Relaxed structures from a DFT study of an O vacancy near the interface of amorphous Al2O3 on amorphous In3GaZn2O8

They can include metastable forms and reference structures, such as a clean host or a free molecule. Learned potentials proposed many of the starting structures, and made any amorphous part.

A periodic cell (Al104Ga20In60O315Zn40), relaxed in HSE06:
539
Lattice="11 11 0 -11 11 0 0 0 26.1985" pbc="T T T"
O 7.542 9.478 0.231
O 0.317 10.095 0.228
O 0.323 21.093 0.178
O -3.487 9.522 0.297
In -2.766 3.554 0.376
In -2.756 14.508 0.458
O -5.451 7.217 0.595
O 5.538 7.198 0.647
In 2.59 14.809 0.597
In 2.576 3.766 0.68
Zn 6.907 11.237 0.775
Zn -7.406 11.428 0.783
Zn 3.577 11.366 0.766
Zn -4.144 11.262 0.877
O -1.73 16.186 0.931
O -1.795 5.213 1.031
Ga -5.264 5.336 1.011
In -1.599 20.145 1.043
In -7.507 7.529 1.086
In 3.45 7.483 1.071
O 1.287 7.724 1.134
In -1.639 9.141 1.117
O 5.982 14.209 1.111
Ga -5.269 16.304 1.081
O 1.347 18.782 1.1
O -4.988 14.215 1.23
In 0.107 17.101 1.243
O 3.856 5.26 1.412
In 0.079 6.009 1.416
O 3.873 16.262 1.401
Zn 0.044 2.419 1.603
Zn 0.041 13.486 1.61
O -1.831 2.267 1.671
O -7.697 9.731 1.732
O 3.243 9.7 1.735
Zn -9.639 9.781 1.928
O -7.665 13.074 1.942
O 3.292 13.066 1.902
O -1.818 13.328 1.865
Zn 1.313 9.685 1.97
O 1.057 15.088 2.122
O 1.038 3.972 2.272
O -1.638 7.552 2.444
O 5.844 11.148 2.401
O -1.483 18.516 2.352
O 8.88 10.504 2.578
O -5.109 11.241 2.562
O -10.13 11.807 2.557
O 0.842 11.878 2.579
Zn -2.448 16.737 2.649
Zn -2.572 5.74 2.741
O -2.12 10.563 2.655
In 5.356 13.145 2.749
O -4.377 16.698 2.73
O -4.532 5.64 2.761
In -5.587 13.257 2.979
O -7.005 7.333 3.125
O 3.814 7.302 3.135
Zn 3.96 5.267 3.439
Zn 4.218 16.173 3.396
Zn -2.157 2.7 3.504
Ga -0.62 11.143 3.526
Ga 10.333 11.109 3.522
Ga -8.635 12.544 3.464
Ga 2.353 12.568 3.465
O 0.688 17.64 3.537
O 0.485 6.478 3.561
In 4.207 9.448 3.579
In -6.659 9.517 3.55
O 0.295 20.485 3.635
O 0.26 9.469 3.664
Zn -2.094 13.709 3.726
O 7.142 12.944 3.946
O -1.607 4.475 3.988
O -1.442 15.534 3.954
Ga -0.713 18.814 4.038
Ga -0.867 7.71 4.133
O 6.11 8.951 4.135
In 7.245 10.709 4.131
In 0.777 15.633 4.11
O -4.809 8.921 4.17
O -3.808 13.004 4.191
O 4.685 14.455 4.204
O -6.407 14.662 4.219
In 0.613 4.4 4.325
Zn 2.195 7.128 4.281
In -3.675 10.685 4.254
O -7.485 11.346 4.311
O 3.461 11.342 4.293
Zn 2.44 18.175 4.292
In 6.465 6.933 4.465
O -0.964 1.522 4.601
In -4.613 6.893 4.596
O 1.74 13.762 4.735
O -0.907 12.385 4.85
O 2.764 16.336 4.816
O 1.782 2.57 4.867
O 2.525 5.32 4.91
O -2.422 18.173 4.937
O -2.515 7.023 5.019
O 2.86 8.711 5.237
O -7.965 8.742 5.26
Zn 1.263 20.493 5.381
Zn 1.106 9.464 5.463
O 8.868 10.199 5.528
O -4.227 4.897 5.682
O -2.173 9.937 5.665
In 6.259 13.773 5.652
O -3.911 15.787 5.767
O -0.104 19.072 5.848
O -0.183 7.968 5.879
In -1.92 16.26 5.906
In -2.118 4.88 6.034
O 5.089 6.791 5.992
O 6.294 11.464 5.977
In 3.29 3.811 6.066
O -4.636 11.308 6.072
Zn -6.653 11.421 6.072
Zn 4.253 11.411 6.063
In -4.334 13.607 6.123
Zn 0.485 13.648 6.225
In 3.143 14.863 6.161
O 0.195 15.817 6.166
O -0.005 4.729 6.28
O -5.828 6.904 6.307
Zn 1.225 1.604 6.53
In 9.184 12.042 6.484
O -6.378 13.286 6.573
O 4.415 13.297 6.618
In -1.231 11.38 6.784
O 8.076 13.876 6.774
In -2.009 19.469 6.819
In -2.184 8.188 6.907
O -9.821 10.65 6.866
Zn 0.354 6.424 7.028
In 3.868 8.076 7.026
O 0.712 10.558 6.994
Zn 0.473 17.561 7.068
In -7.069 8.244 7.17
Zn -5.106 16.459 7.154
Zn -5.171 5.396 7.325
O -0.358 1.962 7.515
O 4.293 10.109 7.527
O -0.889 13.326 7.509
O -1.491 17.435 7.63
O 2.201 2.839 7.697
O -1.725 6.252 7.656
O -6.68 10.26 7.681
O 1.913 13.87 7.659
O 1.747 7.602 7.835
O 7.197 8.696 7.753
O 1.821 18.762 7.869
O 4.293 4.627 7.978
O -3.883 8.598 8.036
In 6.425 10.671 7.978
In -4.508 10.638 8.081
O 4.119 15.616 8.069
Ga 0.969 20.476 8.231
Ga 0.854 9.249 8.266
O 8.348 11.501 8.386
O -2.498 11.303 8.493
In -6.923 13.512 8.646
In -2.944 13.502 8.596
In 3.879 13.443 8.668
O -0.872 8.861 8.785
O -0.787 20.135 8.778
O 5.9 12.633 8.927
In 7.735 13.686 8.874
O -4.306 16.764 8.865
O -4.248 4.731 8.952
O -4.993 12.587 8.955
In 0.382 2.98 9.093
O 4.341 7.765 9.075
In 0.333 13.946 9.166
Zn -2.36 16.576 9.191
Zn -2.423 5.484 9.287
O -6.653 8 9.284
In 6.575 7.833 9.576
O -1.598 3.751 9.735
O -1.639 14.828 9.737
Zn 2.186 7.378 9.814
O 1.832 9.469 9.813
O -9.147 9.669 9.838
In 3.983 9.882 9.768
O 3.298 11.852 9.825
Zn 2.305 18.518 9.835
In -7.02 10.133 9.895
In 4.757 5.338 9.952
In -4.482 8.054 9.959
O 6.072 9.884 10.026
O -7.715 12.117 10.024
In 4.762 16.131 10.048
O -0.054 12.1 10.099
In 9.248 11.059 10.189
O -4.904 10.086 10.255
Ga -0.849 19.052 10.347
O -0.153 1.302 10.365
O 1.768 3.734 10.399
Ga -0.918 7.913 10.384
In -1.761 11.049 10.442
O 1.752 14.752 10.405
O -2.454 18.165 10.413
O -2.562 7.07 10.47
Zn 1.604 11.322 10.585
O -6.361 14.341 10.621
O 0.551 17.939 10.64
O 0.462 6.793 10.684
Zn -9.493 11.44 10.681
O 4.492 14.173 10.688
Zn 5.877 12.634 10.917
O 7.921 12.626 10.911
O -2.993 12.68 10.88
Zn -5.014 12.777 10.904
O 3.154 6.294 11.079
O 3.179 17.261 11.058
O -5.052 6.397 11.192
O 5.944 6.508 11.258
Ga -7.986 13.758 11.49
O -1.14 20.519 11.523
O -1.189 9.396 11.565
Ga 2.896 13.839 11.617
In -1.777 2.905 11.896
In 1.401 5.251 11.902
In -1.905 14.075 11.902
In 1.356 16.353 11.86
O -7.276 9.511 12.02
O 3.685 9.477 11.974
Zn -3.187 6.316 12.217
O 2.048 12.323 12.226
Zn -3.234 17.505 12.171
In -6.555 7.438 12.298
In 4.463 7.443 12.344
O -8.898 12.321 12.312
O -0.193 14.966 12.437
O -0.214 3.999 12.522
O -5.61 12.225 12.645
O -3.055 4.469 12.705
O -4.786 8.5 12.699
Zn -5.445 10.321 12.698
O 5.311 12.166 12.679
O -3.089 15.618 12.665
O 2.913 4.044 12.825
Zn 5.464 10.296 12.772
O 6.146 8.555 12.88
O 2.836 15.147 12.877
O -1.006 12.348 13.228
O -0.964 1.393 13.343
Ga -1.094 19.98 13.312
Ga -1.103 8.872 13.354
O -2.339 18.628 13.527
Ga 0.866 1.442 13.62
O -2.349 7.508 13.567
In 2.44 9.405 13.643
Ga 0.809 12.417 13.553
In -8.538 9.444 13.663
O 0.604 8.336 13.771
O 0.607 19.394 13.752
O 3.349 7.501 14.03
O 0.814 16.683 13.993
O 3.381 18.515 14.009
O 0.917 5.622 14.082
Ga -5.098 13.014 14.195
Al -0.07 15.207 14.166
Al -3.624 4.114 14.321
Al -0.037 4.185 14.25
Ga 5.914 12.855 14.258
O 5.607 14.729 14.261
O -5.338 14.853 14.284
Al -3.523 15.217 14.321
Zn 3.816 4.418 14.386
O -3.282 13.41 14.416
Zn 3.812 15.379 14.424
O 1.351 10.948 14.527
O 7.695 13.358 14.521
In -3.914 8.505 14.59
O -4.652 10.457 14.65
O -9.644 10.944 14.576
In 7.133 8.603 14.655
O 6.371 10.589 14.72
O 0.911 13.851 14.71
O 0.964 2.85 14.786
O -1.594 9.906 14.827
O 9.406 9.934 14.85
Al 0.753 7.057 14.995
Al 0.713 18.093 14.953
O -1.562 15.467 15.09
In -1.862 12.063 15.177
O -1.46 4.408 15.291
In 9.176 12.075 15.261
O -3.739 5.589 15.402
O -3.734 16.681 15.4
O -7.937 9.362 15.733
O 3.057 9.383 15.716
O 4.041 5.766 15.903
O -0.807 7.236 15.881
Al -7.382 7.611 15.85
Al 3.628 7.632 15.867
O -5.385 7.652 15.94
O -5.74 12.559 15.926
O 4.033 16.75 15.911
O -0.821 18.255 15.879
Al -2.056 5.959 16.004
O 5.61 7.687 15.969
O 5.237 12.556 16.011
Al -2.046 16.962 15.976
Al 1.815 10.526 16.243
O 1.899 17.862 16.204
O 3.031 3.521 16.294
O 1.92 6.888 16.268
Al -1.246 8.945 16.315
Al -9.171 10.515 16.273
Al -4.852 11.048 16.278
O 2.994 14.516 16.273
Al -1.245 19.964 16.331
Al -5.261 5.841 16.429
Al 5.748 5.86 16.412
Al 6.171 11.084 16.385
Al 1.197 13.631 16.48
Al 1.251 2.631 16.557
O -2.936 8.444 16.614
O -0.585 2.049 16.739
Al 2.393 5.191 16.71
O 8.061 8.492 16.654
O -0.638 13.06 16.657
Al 2.354 16.184 16.698
O -3.174 11.402 16.771
O 7.863 11.397 16.845
O 0.281 9.721 16.919
O -8.911 12.126 16.886
O 2.028 12.14 16.872
O 0.287 20.719 16.939
O 0.686 4.33 17.046
Al -6.446 13.858 16.96
Al 4.523 13.872 16.982
O 0.636 15.31 17.009
O -5.277 15.186 17.241
Al -1.214 3.643 17.286
O 5.704 15.186 17.27
O -5.506 9.834 17.379
O 5.491 9.844 17.425
Al -1.243 14.587 17.361
Al -4.474 8.267 17.492
Al 6.512 8.268 17.515
O -2.119 5.222 17.623
O -2.118 16.175 17.565
O -2.975 13.898 17.813
O 8.044 13.922 17.789
O -7.164 7.745 17.858
O 3.843 7.761 17.877
O -4.407 6.42 17.976
O -4.398 17.414 17.983
Al -3.744 4.47 18.128
Al -3.75 15.469 18.123
O -8.415 10.252 18.231
O 2.579 10.276 18.214
Al -6.92 9.4 18.331
Al -3.096 12.239 18.325
Al 4.065 9.413 18.351
Al 7.92 12.284 18.361
O 2.518 16.31 18.447
O 2.556 5.311 18.463
O -6.789 13.028 18.457
O 4.162 13.056 18.478
Al 0.822 9.64 18.658
Al -8.453 12.134 18.715
Al 2.514 12.144 18.712
Al 0.825 20.637 18.677
O 1.441 2.589 18.774
O 1.405 13.588 18.796
Al 2.683 6.976 18.949
Al 2.682 17.971 18.946
O -0.788 3.534 19.135
Al 1.088 4.394 19.06
Al 1.076 15.383 19.078
O 1.315 8.033 19.167
O -4.197 8.565 19.244
O -4.539 11.628 19.16
O 6.451 11.663 19.157
O -0.815 14.512 19.163
O 1.303 19.013 19.16
O 6.786 8.555 19.267
O -0.864 9.122 19.257
O -1.685 11.904 19.345
O -0.864 20.126 19.274
O 0.046 5.795 19.447
O 9.315 11.934 19.387
O 0.02 16.775 19.445
Al -0.121 1.891 19.494
O -10.229 11.235 19.542
O 0.772 11.228 19.546
Al -0.134 12.873 19.525
Al -3.804 6.835 19.697
Al -3.816 17.826 19.706
O -3.533 4.771 19.881
Al -1.573 5.074 19.896
Al -0.354 7.472 19.905
O -3.532 15.77 19.878
Al -1.593 16.066 19.927
Al -0.364 18.464 19.902
O -2.092 6.841 20.019
Al -5.935 12.572 19.975
Al 5.044 12.585 19.975
O -2.1 17.836 20.015
O -6.487 9.395 20.127
O 4.5 9.401 20.142
Al -4.642 10.027 20.281
Al 6.348 10.032 20.281
Al -1.54 10.381 20.251
Al 9.459 10.394 20.255
O -7.666 11.912 20.408
O 3.312 11.914 20.414
O 3.41 17.811 20.541
O 3.408 6.814 20.55
O 1.824 4.34 20.894
O -5.09 6.434 20.875
O 5.906 6.427 20.893
O 1.817 15.338 20.892
O -5.123 13.875 20.984
O 5.879 13.875 20.975
O -3.049 10.249 21.058
O 7.945 10.244 21.053
O 0.435 1.941 21.245
Al -6.195 7.809 21.282
Al 4.796 7.808 21.291
O 0.421 12.925 21.261
Al -4.899 15.674 21.34
Al 6.116 15.679 21.318
Al -10.069 11.229 21.441
Al 0.935 11.214 21.443
O -5.449 11.405 21.384
O 5.539 11.408 21.376
O -8.952 9.861 21.539
Al -7.228 10.508 21.481
Al 3.764 10.518 21.478
O -1.197 4.682 21.602
Al 2.914 5.53 21.643
O 0.117 7.475 21.62
O 2.053 9.85 21.558
O -1.21 15.675 21.615
Al 2.914 16.53 21.635
O 0.113 18.465 21.616
O -0.61 10.439 21.725
O 10.386 10.448 21.73
O -4.86 8.839 21.955
O 6.128 8.836 21.967
Al 1.347 3.134 22.079
Al 1.344 14.122 22.073
O 4.331 4.618 22.24
O 4.33 15.612 22.209
Al -4.523 12.722 22.314
Al 6.484 12.714 22.297
Al 1.661 8.182 22.393
Al 1.666 19.187 22.37
Al 0.066 5.795 22.498
Al 0.072 16.783 22.5
O -7.404 8.321 22.56
O 3.592 8.284 22.587
Al -3.48 9.631 22.648
Al 7.521 9.613 22.642
O -2.866 13.331 22.695
O 8.14 13.33 22.681
O -3.848 4.892 22.831
O 1.842 6.332 22.793
O 1.849 17.337 22.783
O -3.859 15.881 22.852
Al -2.205 4.142 22.956
O 2.725 13.441 23.008
O -8.271 13.46 23.025
Al -2.214 15.13 22.972
O 0.589 4.077 23.316
O 3.941 10.939 23.288
O -7.044 10.956 23.293
O 0.582 15.063 23.3
Al -0.581 10.048 23.424
O 0.974 11.439 23.43
O -10.012 11.457 23.424
Al -0.592 21.027 23.416
O -2.06 8.957 23.465
O 6.989 11.11 23.547
Al -6.884 14.429 23.541
Al 4.117 14.419 23.495
O -2.064 19.924 23.468
O -3.998 11.136 23.563
O -1.224 5.938 23.746
O -5.447 13.402 23.713
O 5.554 13.402 23.678
O -1.218 16.912 23.751
O 0.71 19.845 23.839
O 0.691 8.831 23.864
Al -8.38 11.893 23.871
Al 2.606 11.88 23.871
O -6.021 6.496 24.063
O 4.964 6.459 24.145
Al -4.478 5.818 24.225
Al 4.094 7.925 24.216
Al -6.874 7.968 24.188
Al 8.527 12.556 24.248
Al 5.377 10.815 24.325
Al -2.49 12.553 24.27
Al -4.495 16.764 24.268
Al -1.788 7.434 24.402
Al -5.613 10.869 24.35
Al -1.795 18.398 24.406
O 9.796 11.35 24.544
O -1.687 3.396 24.588
O -1.204 11.36 24.567
O -1.703 14.387 24.601
O -3.484 7.179 24.823
O 5.341 9.116 24.815
O -5.634 9.157 24.799
Al 0.03 14.862 24.936
O -3.482 18.117 24.859
Al 0.055 3.851 24.953
Al 0.503 0.626 25.328
O 2.761 8.079 25.344
O -7.012 14.405 25.329
O 3.998 14.414 25.279
O 2.805 19.107 25.323
Al 0.489 11.629 25.365
O -8.677 11.639 25.546
O 2.305 11.658 25.549
O -4.416 4.686 25.584
Al 0.95 8.436 25.628
O 7.429 12.815 25.626
Al -5.325 13.632 25.638
Al 5.656 13.577 25.574
O -4.459 15.604 25.611
Al 1.01 19.463 25.589
O -3.552 12.819 25.687
O 0.412 2.332 25.839
O -0.811 7.826 25.809
Al 6.5 8.22 25.821
Al -4.481 8.268 25.811
O 5.154 11.769 25.811
O -0.751 18.784 25.777
O -5.818 11.796 25.858
O 0.386 13.351 25.857
O 1.031 15.978 25.863
O 0.995 4.935 25.98
